Relaxed structures from a DFT study of Sc on Rh's site at the 1/2⟨110⟩ edge dislocation in Rh (Fm-3m)

They can include metastable forms and reference structures, such as a clean host or a free molecule. Learned potentials proposed many of the starting structures, and made any amorphous part.

The defect in the dipole's cell (Rh743Sc), relaxed in PBEsol with the first 502 atoms held:
744
Lattice="41.6992 0 0 0.0692 26.1953 2.3156 0 0 9.2623" pbc="T T T"
Rh 36.153 1.019 0.745
Rh 38.925 1.153 0.724
Rh 0.006 1.285 0.7
Rh 11.214 1.309 0.691
Rh 2.791 1.379 0.671
Rh 5.601 1.407 0.656
Rh 8.422 1.389 0.664
Rh 22.491 7.32 0.716
Rh 25.157 7.276 0.715
Rh 27.825 7.275 0.715
Rh 30.493 7.317 0.715
Rh 19.832 7.403 0.717
Rh 33.156 7.396 0.716
Rh 17.188 7.516 0.725
Rh 35.806 7.503 0.72
Rh 38.43 7.634 0.739
Rh 33.389 0.894 0.767
Rh 14.578 7.658 0.751
Rh 12.017 7.824 0.811
Rh 41.007 7.792 0.788
Rh 1.848 7.905 0.868
Rh 4.384 7.889 0.949
Rh 9.481 7.899 0.9
Rh 6.939 7.875 0.963
Rh 7.033 3.547 1.344
Rh 12.718 3.399 1.441
Rh 1.308 3.503 1.411
Rh 9.903 3.521 1.391
Rh 4.162 3.551 1.354
Rh 29.216 2.93 1.529
Rh 31.953 3.004 1.519
Rh 34.696 3.109 1.502
Rh 37.447 3.234 1.481
Rh 15.493 3.253 1.474
Rh 40.213 3.371 1.452
Rh 21.224 9.548 1.485
Rh 23.859 9.484 1.477
Rh 26.498 9.463 1.474
Rh 29.138 9.481 1.477
Rh 31.776 9.541 1.483
Rh 18.597 9.649 1.496
Rh 34.407 9.638 1.492
Rh 15.987 9.783 1.515
Rh 37.022 9.764 1.509
Rh 13.395 9.936 1.548
Rh 39.62 9.91 1.537
Rh 34.248 16.243 1.51
Rh 36.844 16.389 1.54
Rh 0.509 10.043 1.577
Rh 3.093 10.103 1.615
Rh 5.663 10.103 1.632
Rh 8.229 10.099 1.623
Rh 10.809 10.058 1.59
Rh 39.457 16.518 1.558
Rh 0.388 16.619 1.567
Rh 10.941 16.633 1.568
Rh 3.026 16.684 1.574
Rh 5.665 16.708 1.577
Rh 8.304 16.691 1.575
Rh 5.607 5.671 1.94
Rh 2.731 5.662 2.002
Rh 8.459 5.662 1.965
Rh 11.401 5.601 2.108
Rh 16.992 5.339 2.244
Rh 35.967 5.327 2.25
Rh 14.24 5.472 2.208
Rh 38.702 5.452 2.223
Rh 41.498 5.583 2.156
Rh 30.432 11.698 2.241
Rh 7.062 25.436 2.25
Rh 22.426 5.138 2.272
Rh 25.132 5.09 2.277
Rh 27.836 5.09 2.277
Rh 30.541 5.136 2.273
Rh 19.714 5.225 2.262
Rh 33.25 5.219 2.264
Rh 33.052 11.78 2.257
Rh 35.662 11.901 2.276
Rh 38.263 12.043 2.299
Rh 14.754 12.065 2.305
Rh 12.157 12.201 2.336
Rh 40.862 12.181 2.328
Rh 32.866 18.359 2.256
Rh 35.438 18.519 2.309
Rh 38.056 18.652 2.33
Rh 1.667 18.846 2.336
Rh 40.704 18.763 2.335
Rh 4.334 18.893 2.336
Rh 7.002 18.897 2.336
Rh 9.669 18.858 2.336
Rh 34.92 25 2.33
Rh 37.693 25.135 2.309
Rh 12.598 25.284 2.283
Rh 40.458 25.262 2.287
Rh 1.52 25.368 2.266
Rh 4.286 25.429 2.251
Rh 9.834 25.385 2.261
Rh 1.765 12.274 2.36
Rh 4.365 12.309 2.383
Rh 6.959 12.308 2.386
Rh 9.555 12.281 2.368
Rh 32.139 24.871 2.355
Rh 37.538 1.086 3.05
Rh 12.607 1.247 3.021
Rh 40.314 1.221 3.028
Rh 1.398 1.339 3
Rh 4.191 1.401 2.976
Rh 7.014 1.404 2.972
Rh 9.82 1.358 2.991
Rh 23.824 7.293 3.031
Rh 26.491 7.27 3.03
Rh 29.16 7.291 3.031
Rh 21.16 7.357 3.032
Rh 31.826 7.352 3.031
Rh 34.484 7.447 3.033
Rh 18.507 7.456 3.035
Rh 15.878 7.583 3.05
Rh 37.122 7.566 3.042
Rh 31.704 13.924 3.019
Rh 34.305 14.039 3.05
Rh 32.009 0.839 3.093
Rh 34.77 0.955 3.071
Rh 13.291 7.742 3.093
Rh 39.725 7.71 3.074
Rh 0.58 7.864 3.14
Rh 36.904 14.182 3.078
Rh 39.507 14.319 3.099
Rh 0.423 14.427 3.116
Rh 10.9 14.44 3.12
Rh 3.044 14.491 3.131
Rh 5.663 14.512 3.139
Rh 8.281 14.496 3.134
Rh 36.52 20.767 3.131
Rh 39.245 20.887 3.111
Rh 0.26 20.987 3.099
Rh 11.084 21.003 3.098
Rh 2.967 21.057 3.092
Rh 5.671 21.086 3.089
Rh 8.376 21.067 3.091
Rh 3.115 7.908 3.229
Rh 10.748 7.88 3.169
Rh 33.753 20.635 3.176
Rh 5.66 7.875 3.282
Rh 8.213 7.888 3.255
Rh 2.727 3.541 3.696
Rh 5.598 3.55 3.658
Rh 8.47 3.543 3.677
Rh 11.318 3.47 3.736
Rh 30.584 2.962 3.841
Rh 33.324 3.054 3.827
Rh 36.07 3.17 3.808
Rh 14.108 3.325 3.774
Rh 38.828 3.302 3.783
Rh 41.604 3.441 3.75
Rh 22.541 9.511 3.796
Rh 25.179 9.468 3.791
Rh 27.818 9.467 3.79
Rh 30.457 9.506 3.795
Rh 19.909 9.594 3.805
Rh 33.093 9.586 3.803
Rh 17.29 9.713 3.82
Rh 35.717 9.698 3.815
Rh 38.323 9.835 3.837
Rh 14.689 9.859 3.846
Rh 32.954 16.171 3.806
Rh 35.545 16.317 3.842
Rh 1.567 23.199 3.843
Rh 9.782 23.215 3.841
Rh 4.304 23.256 3.836
Rh 7.043 23.263 3.835
Rh 12.102 10.006 3.884
Rh 40.914 9.983 3.872
Rh 1.802 10.084 3.913
Rh 4.38 10.106 3.942
Rh 6.945 10.101 3.946
Rh 9.517 10.087 3.924
Rh 38.149 16.457 3.866
Rh 40.77 16.573 3.879
Rh 1.706 16.656 3.886
Rh 4.346 16.701 3.892
Rh 6.985 16.704 3.892
Rh 9.623 16.667 3.887
Rh 35.018 22.852 3.903
Rh 37.778 22.985 3.877
Rh 40.526 23.104 3.858
Rh 9.921 5.642 4.338
Rh 4.181 5.672 4.271
Rh 7.027 5.668 4.258
Rh 1.252 5.631 4.398
Rh 15.623 5.404 4.545
Rh 12.839 5.542 4.488
Rh 40.089 5.519 4.515
Rh 23.779 5.109 4.591
Rh 26.484 5.084 4.593
Rh 29.188 5.107 4.591
Rh 21.071 5.178 4.583
Rh 31.895 5.173 4.585
Rh 18.355 5.279 4.57
Rh 34.607 5.27 4.573
Rh 37.33 5.388 4.554
Rh 29.122 11.675 4.55
Rh 31.743 11.733 4.564
Rh 34.359 11.836 4.581
Rh 36.964 11.971 4.602
Rh 13.456 12.138 4.636
Rh 39.562 12.115 4.629
Rh 34.145 18.441 4.602
Rh 36.742 18.589 4.638
Rh 39.378 18.711 4.65
Rh 36.308 25.068 4.635
Rh 39.076 25.2 4.614
Rh 0.14 25.319 4.592
Rh 11.216 25.34 4.587
Rh 2.901 25.405 4.573
Rh 5.673 25.44 4.565
Rh 8.449 25.417 4.569
Rh 0.464 12.235 4.659
Rh 10.856 12.248 4.668
Rh 3.066 12.298 4.689
Rh 5.662 12.311 4.703
Rh 8.256 12.3 4.695
Rh 0.334 18.808 4.651
Rh 11.001 18.823 4.651
Rh 3 18.874 4.652
Rh 5.669 18.9 4.652
Rh 8.336 18.883 4.652
Rh 33.53 24.933 4.658
Rh 0.006 1.285 5.331
Rh 11.214 1.309 5.322
Rh 2.791 1.379 5.302
Rh 5.601 1.407 5.287
Rh 8.422 1.389 5.295
Rh 22.491 7.32 5.347
Rh 25.157 7.276 5.346
Rh 27.825 7.275 5.346
Rh 30.493 7.317 5.347
Rh 19.832 7.403 5.348
Rh 33.156 7.396 5.347
Rh 33.389 0.894 5.398
Rh 36.153 1.019 5.376
Rh 38.925 1.153 5.355
Rh 17.188 7.516 5.356
Rh 35.806 7.503 5.351
Rh 38.43 7.634 5.37
Rh 14.578 7.658 5.382
Rh 12.017 7.824 5.443
Rh 41.007 7.792 5.419
Rh 33.005 13.975 5.351
Rh 35.604 14.11 5.38
Rh 38.204 14.253 5.405
Rh 12.208 14.394 5.427
Rh 40.813 14.378 5.423
Rh 1.733 14.465 5.44
Rh 9.59 14.474 5.443
Rh 37.885 20.829 5.435
Rh 40.603 20.94 5.42
Rh 1.614 21.026 5.41
Rh 9.729 21.04 5.409
Rh 4.32 21.077 5.406
Rh 7.023 21.083 5.405
Rh 1.848 7.905 5.5
Rh 9.481 7.899 5.531
Rh 4.354 14.506 5.452
Rh 6.972 14.509 5.454
Rh 35.145 20.702 5.464
Rh 4.384 7.889 5.58
Rh 6.939 7.875 5.594
Rh 1.308 3.503 6.042
Rh 7.033 3.547 5.975
Rh 9.903 3.521 6.022
Rh 4.162 3.551 5.985
Rh 34.696 3.109 6.133
Rh 37.447 3.234 6.112
Rh 15.493 3.252 6.105
Rh 12.718 3.399 6.072
Rh 40.213 3.371 6.083
Rh 21.224 9.548 6.116
Rh 23.859 9.484 6.108
Rh 26.498 9.463 6.105
Rh 29.138 9.481 6.108
Rh 31.776 9.541 6.114
Rh 18.597 9.649 6.127
Rh 34.407 9.638 6.123
Rh 15.987 9.783 6.147
Rh 37.022 9.764 6.14
Rh 34.248 16.243 6.141
Rh 5.673 23.266 6.15
Rh 29.216 2.93 6.161
Rh 31.953 3.004 6.15
Rh 13.395 9.936 6.179
Rh 39.62 9.91 6.169
Rh 0.509 10.043 6.208
Rh 3.093 10.103 6.246
Rh 10.809 10.058 6.221
Rh 36.844 16.389 6.171
Rh 39.457 16.518 6.189
Rh 0.388 16.619 6.198
Rh 10.941 16.633 6.199
Rh 3.026 16.684 6.205
Rh 5.665 16.708 6.208
Rh 8.304 16.691 6.206
Rh 33.633 22.782 6.235
Rh 36.4 22.92 6.205
Rh 39.153 23.047 6.183
Rh 0.198 23.155 6.166
Rh 2.935 23.233 6.154
Rh 8.413 23.245 6.153
Rh 11.152 23.174 6.163
Rh 5.663 10.103 6.263
Rh 8.229 10.099 6.254
Rh 2.731 5.662 6.633
Rh 5.607 5.671 6.571
Rh 8.459 5.662 6.597
Rh 11.401 5.601 6.739
Rh 14.24 5.472 6.839
Rh 41.498 5.583 6.787
Rh 22.426 5.138 6.903
Rh 25.132 5.09 6.908
Rh 27.836 5.09 6.908
Rh 30.541 5.136 6.904
Rh 19.714 5.225 6.893
Rh 33.25 5.219 6.895
Rh 16.992 5.339 6.875
Rh 35.967 5.327 6.881
Rh 38.702 5.452 6.854
Rh 30.432 11.698 6.872
Rh 33.052 11.78 6.888
Rh 35.662 11.901 6.907
Rh 38.263 12.043 6.93
Rh 14.754 12.065 6.936
Rh 32.866 18.359 6.887
Rh 35.438 18.519 6.94
Rh 37.693 25.135 6.94
Rh 12.598 25.284 6.914
Rh 40.458 25.262 6.919
Rh 1.52 25.368 6.897
Rh 4.286 25.429 6.883
Rh 7.062 25.436 6.881
Rh 9.834 25.385 6.892
Rh 12.157 12.201 6.967
Rh 40.862 12.181 6.959
Rh 1.765 12.274 6.991
Rh 4.365 12.309 7.014
Rh 6.959 12.308 7.017
Rh 9.555 12.281 6.999
Rh 38.056 18.652 6.961
Rh 1.667 18.846 6.967
Rh 40.704 18.763 6.967
Rh 4.334 18.893 6.967
Rh 7.002 18.897 6.967
Rh 9.669 18.858 6.967
Rh 32.139 24.871 6.986
Rh 34.92 25 6.961
Rh 1.398 1.339 7.631
Rh 4.191 1.401 7.607
Rh 7.014 1.404 7.603
Rh 9.82 1.358 7.622
Rh 31.704 13.924 7.65
Rh 32.009 0.839 7.724
Rh 34.77 0.955 7.702
Rh 37.538 1.086 7.681
Rh 12.607 1.247 7.652
Rh 40.314 1.221 7.659
Rh 23.824 7.293 7.662
Rh 26.491 7.27 7.661
Rh 29.16 7.291 7.662
Rh 21.16 7.357 7.663
Rh 31.826 7.352 7.662
Rh 34.484 7.447 7.663
Rh 18.507 7.456 7.666
Rh 15.878 7.583 7.681
Rh 37.122 7.566 7.673
Rh 13.291 7.742 7.723
Rh 39.725 7.71 7.705
Rh 34.305 14.039 7.682
Rh 36.904 14.182 7.709
Rh 39.507 14.319 7.73
Rh 0.423 14.427 7.747
Rh 39.245 20.887 7.742
Rh 0.26 20.987 7.73
Rh 11.084 21.003 7.729
Rh 2.967 21.057 7.723
Rh 5.671 21.086 7.721
Rh 8.376 21.067 7.722
Rh 0.58 7.864 7.771
Rh 10.748 7.88 7.8
Rh 10.9 14.44 7.751
Rh 3.044 14.491 7.762
Rh 5.663 14.512 7.77
Rh 8.281 14.496 7.765
Rh 33.753 20.635 7.808
Rh 36.52 20.767 7.763
Rh 3.115 7.909 7.86
Rh 5.66 7.875 7.913
Rh 8.213 7.888 7.885
Rh 2.727 3.541 8.327
Rh 5.598 3.55 8.288
Rh 8.47 3.543 8.308
Rh 36.07 3.17 8.439
Rh 14.108 3.325 8.405
Rh 38.828 3.302 8.414
Rh 41.604 3.441 8.381
Rh 11.318 3.469 8.366
Rh 22.541 9.511 8.427
Rh 25.179 9.468 8.421
Rh 27.818 9.467 8.421
Rh 30.457 9.506 8.426
Rh 19.909 9.594 8.436
Rh 33.093 9.586 8.434
Rh 35.717 9.698 8.446
Rh 32.954 16.171 8.437
Rh 30.584 2.962 8.472
Rh 33.324 3.054 8.457
Rh 17.29 9.713 8.451
Rh 38.323 9.835 8.468
Rh 14.689 9.859 8.477
Rh 12.102 10.006 8.515
Rh 40.914 9.983 8.503
Rh 1.802 10.084 8.544
Rh 35.545 16.317 8.473
Rh 38.149 16.457 8.497
Rh 40.77 16.573 8.51
Rh 1.706 16.656 8.517
Rh 4.346 16.701 8.523
Rh 6.985 16.704 8.523
Rh 9.623 16.667 8.518
Rh 35.018 22.852 8.534
Rh 37.778 22.985 8.508
Rh 40.526 23.104 8.489
Rh 1.567 23.199 8.474
Rh 9.782 23.215 8.472
Rh 4.304 23.256 8.467
Rh 7.043 23.263 8.466
Rh 4.38 10.106 8.573
Rh 6.945 10.101 8.577
Rh 9.517 10.087 8.555
Rh 4.181 5.672 8.902
Rh 7.027 5.668 8.889
Rh 1.251 5.631 9.029
Rh 9.921 5.642 8.969
Rh 12.839 5.542 9.119
Rh 40.089 5.519 9.145
Rh 23.779 5.109 9.221
Rh 26.484 5.084 9.224
Rh 29.188 5.107 9.222
Rh 21.071 5.178 9.214
Rh 31.895 5.173 9.216
Rh 18.355 5.279 9.201
Rh 34.607 5.27 9.204
Rh 15.623 5.404 9.176
Rh 37.33 5.388 9.185
Rh 29.122 11.675 9.181
Rh 31.743 11.733 9.195
Rh 34.359 11.836 9.212
Rh 36.964 11.971 9.233
Rh 34.145 18.441 9.233
Rh 39.076 25.2 9.245
Rh 0.14 25.319 9.223
Rh 11.216 25.34 9.218
Rh 2.901 25.405 9.204
Rh 5.673 25.44 9.196
Rh 8.449 25.417 9.2
Rh 13.456 12.138 9.266
Rh 39.562 12.115 9.259
Rh 0.464 12.235 9.29
Rh 10.856 12.248 9.299
Rh 3.066 12.298 9.32
Rh 5.662 12.311 9.334
Rh 8.256 12.3 9.326
Rh 36.742 18.589 9.269
Rh 39.378 18.711 9.28
Rh 0.334 18.808 9.282
Rh 11.001 18.823 9.282
Rh 3 18.874 9.282
Rh 5.669 18.9 9.283
Rh 8.336 18.883 9.282
Rh 33.53 24.933 9.288
Rh 36.308 25.068 9.266
Rh 33.005 13.975 9.982
Rh 35.604 14.11 10.011
Rh 38.204 14.253 10.035
Rh 1.614 21.026 10.041
Rh 9.729 21.04 10.04
Rh 4.32 21.078 10.036
Rh 7.023 21.083 10.036
Rh 12.208 14.394 10.057
Rh 40.813 14.378 10.054
Rh 1.733 14.465 10.071
Rh 4.354 14.506 10.083
Rh 6.972 14.509 10.085
Rh 9.59 14.474 10.074
Rh 35.145 20.702 10.095
Rh 37.885 20.829 10.066
Rh 40.603 20.94 10.051
Rh 36.4 22.92 10.836
Rh 39.153 23.047 10.813
Rh 0.198 23.155 10.796
Rh 2.935 23.233 10.785
Rh 8.413 23.245 10.784
Rh 11.152 23.174 10.794
Rh 5.673 23.266 10.781
Rh 33.633 22.782 10.866
Rh 16.779 1.036 0.74
Rh 13.999 1.177 0.718
Rh 25.085 0.74 0.797
Rh 27.864 0.74 0.799
Rh 22.316 0.791 0.784
Rh 30.632 0.795 0.788
Rh 19.552 0.903 0.761
Rh 23.95 16.039 1.43
Rh 29.079 16.065 1.433
Rh 23.739 2.931 1.528
Rh 26.479 2.906 1.531
Rh 21 3.008 1.517
Rh 18.252 3.12 1.498
Rh 21.356 16.111 1.47
Rh 31.661 16.115 1.469
Rh 18.771 16.249 1.51
Rh 16.18 16.406 1.541
Rh 13.568 16.535 1.558
Rh 22.703 18.235 2.131
Rh 25.231 18.3 2.089
Rh 27.792 18.283 2.099
Rh 22.575 11.701 2.242
Rh 25.195 11.662 2.229
Rh 27.812 11.662 2.23
Rh 30.33 18.26 2.174
Rh 19.958 11.787 2.259
Rh 17.35 11.913 2.278
Rh 20.171 18.374 2.263
Rh 17.593 18.535 2.312
Rh 14.974 18.668 2.329
Rh 12.329 18.779 2.334
Rh 18.146 25.013 2.327
Rh 15.365 25.156 2.306
Rh 23.723 24.783 2.383
Rh 26.547 24.765 2.392
Rh 29.361 24.789 2.385
Rh 20.937 24.873 2.351
Rh 15.388 1.108 3.046
Rh 21.311 13.929 3.02
Rh 23.913 13.868 2.993
Rh 26.507 13.86 2.98
Rh 29.102 13.868 2.991
Rh 26.476 0.733 3.117
Rh 20.936 0.844 3.088
Rh 23.697 0.759 3.107
Rh 29.251 0.762 3.112
Rh 18.168 0.965 3.066
Rh 18.71 14.045 3.051
Rh 16.115 14.2 3.08
Rh 13.513 14.338 3.101
Rh 16.494 20.785 3.128
Rh 13.794 20.906 3.109
Rh 19.249 20.646 3.167
Sc 22.21 20.507 3.337
Rh 30.876 20.532 3.303
Rh 25.164 20.507 3.42
Rh 27.997 20.5 3.416
Rh 25.223 16.074 3.736
Rh 27.791 16.065 3.738
Rh 25.109 2.911 3.847
Rh 27.846 2.91 3.846
Rh 22.37 2.962 3.841
Rh 19.627 3.061 3.824
Rh 16.877 3.182 3.802
Rh 22.653 16.091 3.763
Rh 30.368 16.079 3.765
Rh 20.064 16.165 3.803
Rh 17.478 16.332 3.843
Rh 14.877 16.474 3.866
Rh 12.256 16.588 3.879
Rh 20.808 22.725 3.938
Rh 32.242 22.715 3.938
Rh 18.033 22.866 3.899
Rh 15.27 23.008 3.876
Rh 12.521 23.125 3.855
Rh 23.709 22.648 4.009
Rh 26.557 22.626 4.02
Rh 29.42 22.633 3.996
Rh 23.957 18.311 4.428
Rh 26.513 18.295 4.396
Rh 29.061 18.261 4.447
Rh 26.503 11.658 4.543
Rh 31.595 18.294 4.533
Rh 21.266 11.737 4.565
Rh 23.886 11.677 4.55
Rh 18.652 11.845 4.584
Rh 16.051 11.988 4.606
Rh 21.404 18.247 4.559
Rh 18.884 18.458 4.598
Rh 16.287 18.605 4.637
Rh 13.653 18.728 4.648
Rh 16.749 25.088 4.632
Rh 13.98 25.224 4.61
Rh 22.327 24.816 4.681
Rh 25.169 24.795 4.718
Rh 27.963 24.773 4.708
Rh 30.753 24.824 4.687
Rh 19.517 24.961 4.661
Rh 22.614 13.89 5.318
Rh 25.21 13.863 5.298
Rh 27.803 13.86 5.298
Rh 30.403 13.889 5.319
Rh 25.085 0.738 5.431
Rh 27.867 0.742 5.434
Rh 22.316 0.789 5.417
Rh 30.632 0.795 5.42
Rh 19.552 0.9 5.394
Rh 16.779 1.035 5.373
Rh 13.998 1.177 5.35
Rh 20.009 13.975 5.351
Rh 17.413 14.125 5.382
Rh 14.816 14.271 5.407
Rh 15.148 20.849 5.435
Rh 12.436 20.959 5.418
Rh 32.342 20.574 5.539
Rh 17.889 20.718 5.461
Rh 20.697 20.56 5.566
Rh 26.549 20.499 5.743
Rh 29.416 20.505 5.693
Rh 23.733 20.511 5.757
Rh 26.508 16.066 6.049
Rh 21 3.008 6.147
Rh 18.253 3.119 6.129
Rh 21.36 16.092 6.116
Rh 23.939 16.076 6.061
Rh 29.078 16.064 6.064
Rh 31.661 16.115 6.101
Rh 18.774 16.251 6.142
Rh 23.738 2.932 6.159
Rh 26.477 2.904 6.162
Rh 16.18 16.405 6.171
Rh 13.569 16.535 6.189
Rh 19.423 22.79 6.228
Rh 16.652 22.938 6.201
Rh 13.894 23.069 6.18
Rh 22.233 22.636 6.264
Rh 25.133 22.634 6.335
Rh 27.984 22.622 6.33
Rh 30.841 22.658 6.278
Rh 25.234 18.295 6.72
Rh 27.79 18.284 6.728
Rh 22.692 18.273 6.789
Rh 30.328 18.26 6.805
Rh 22.576 11.702 6.873
Rh 25.194 11.663 6.86
Rh 27.812 11.661 6.861
Rh 19.957 11.786 6.89
Rh 17.35 11.915 6.91
Rh 20.155 18.357 6.888
Rh 17.589 18.533 6.941
Rh 15.365 25.156 6.936
Rh 14.973 18.669 6.96
Rh 12.329 18.779 6.966
Rh 23.728 24.78 7.004
Rh 26.557 24.771 7.035
Rh 29.36 24.788 7.015
Rh 20.933 24.87 6.975
Rh 18.141 25.014 6.962
Rh 23.913 13.873 7.62
Rh 26.507 13.858 7.61
Rh 29.102 13.868 7.622
Rh 26.475 0.731 7.748
Rh 20.933 0.844 7.72
Rh 23.7 0.76 7.741
Rh 29.25 0.762 7.744
Rh 18.168 0.965 7.698
Rh 15.391 1.106 7.677
Rh 21.311 13.928 7.651
Rh 18.711 14.048 7.683
Rh 16.116 14.2 7.71
Rh 13.514 14.338 7.732
Rh 13.793 20.907 7.741
Rh 19.236 20.641 7.8
Rh 16.508 20.786 7.76
Rh 30.882 20.531 7.933
Rh 22.215 20.531 7.967
Rh 27.977 20.499 8.049
Rh 25.185 20.504 8.056
Rh 16.875 3.184 8.433
Rh 22.655 16.084 8.399
Rh 25.228 16.068 8.368
Rh 27.793 16.063 8.368
Rh 30.369 16.079 8.396
Rh 20.066 16.176 8.442
Rh 25.108 2.911 8.477
Rh 27.847 2.912 8.478
Rh 22.37 2.965 8.47
Rh 19.628 3.061 8.454
Rh 17.478 16.331 8.474
Rh 14.877 16.475 8.497
Rh 12.256 16.589 8.51
Rh 18.032 22.87 8.536
Rh 15.27 23.007 8.506
Rh 12.521 23.125 8.486
Rh 23.679 22.618 8.625
Rh 29.417 22.63 8.624
Rh 20.817 22.707 8.557
Rh 32.243 22.715 8.569
Rh 26.564 22.633 8.663
Rh 26.516 18.294 9.031
Rh 23.964 18.277 9.059
Rh 29.062 18.26 9.078
Rh 21.266 11.738 9.196
Rh 23.886 11.677 9.181
Rh 26.503 11.659 9.175
Rh 18.652 11.846 9.214
Rh 16.051 11.99 9.238
Rh 21.425 18.296 9.159
Rh 31.596 18.294 9.164
Rh 18.883 18.45 9.239
Rh 13.98 25.223 9.241
Rh 16.289 18.606 9.27
Rh 13.654 18.728 9.28
Rh 22.329 24.833 9.295
Rh 25.13 24.768 9.337
Rh 27.963 24.774 9.342
Rh 30.751 24.823 9.317
Rh 19.543 24.939 9.284
Rh 16.752 25.086 9.264
Rh 22.611 13.887 9.95
Rh 25.211 13.863 9.93
Rh 27.804 13.86 9.929
Rh 30.403 13.889 9.95
Rh 20.009 13.977 9.983
Rh 17.413 14.124 10.013
Rh 14.816 14.272 10.038
Rh 12.435 20.958 10.049
Rh 20.671 20.573 10.143
Rh 17.894 20.719 10.092
Rh 15.15 20.848 10.062
Rh 32.34 20.574 10.171
Rh 23.714 20.5 10.332
Rh 29.418 20.505 10.317
Rh 26.555 20.502 10.375
Rh 26.512 16.071 10.682
Rh 16.65 22.938 10.835
Rh 13.894 23.068 10.811
Rh 22.236 22.656 10.89
Rh 30.839 22.659 10.909
Rh 19.442 22.787 10.871
Rh 25.098 22.619 10.972
Rh 27.992 22.622 10.967
